Relaxed surfaces of PdNiP4 (P-1)

Miller indices refer to the conventional cell with roughly a = 4.4 Å, b = 5.7 Å, c = 5.8 Å, alpha = 90.0°, beta = 67.3°, gamma = 49.0°. A slab's termination, or an adsorbate's site, needn't be the most stable one. Unless it was free, the lattice is the bulk crystal's, which may come from another functional.

A (100) slab (5 Ni, 20 P and 5 Pd atoms), relaxed in r2SCAN+rVV10:
30
Lattice="5.7198 0 0 -0.0066 5.7358 0 0 0 26.3538" pbc="T T F"
P 3.565 5.356 7.119
Ni 5.566 4.632 7.545
Pd 2.744 1.745 7.579
P 0.562 0.946 7.786
P 4.829 2.649 7.777
P 1.983 3.954 7.758
P 0.554 1.156 9.99
P 1.886 4.155 9.963
Pd 5.411 3.307 10.23
Ni 2.601 0.488 10.337
P 3.25 2.558 10.676
P 4.651 5.507 10.652
P 4.664 0.146 12.841
P 3.293 2.933 12.849
Ni 5.359 2.221 13.177
Pd 2.496 5.088 13.177
P 1.706 1.508 13.505
P 0.335 4.295 13.513
P 1.749 1.883 15.678
P 0.341 4.669 15.701
Ni 2.397 3.953 16.017
Pd 5.308 1.134 16.123
P 3.113 0.286 16.391
P 4.445 3.285 16.364
P 3.015 0.487 18.596
P 0.17 1.792 18.577
P 4.436 3.495 18.567
Pd 2.255 2.696 18.775
Ni 5.146 5.545 18.809
P 1.427 4.821 19.235
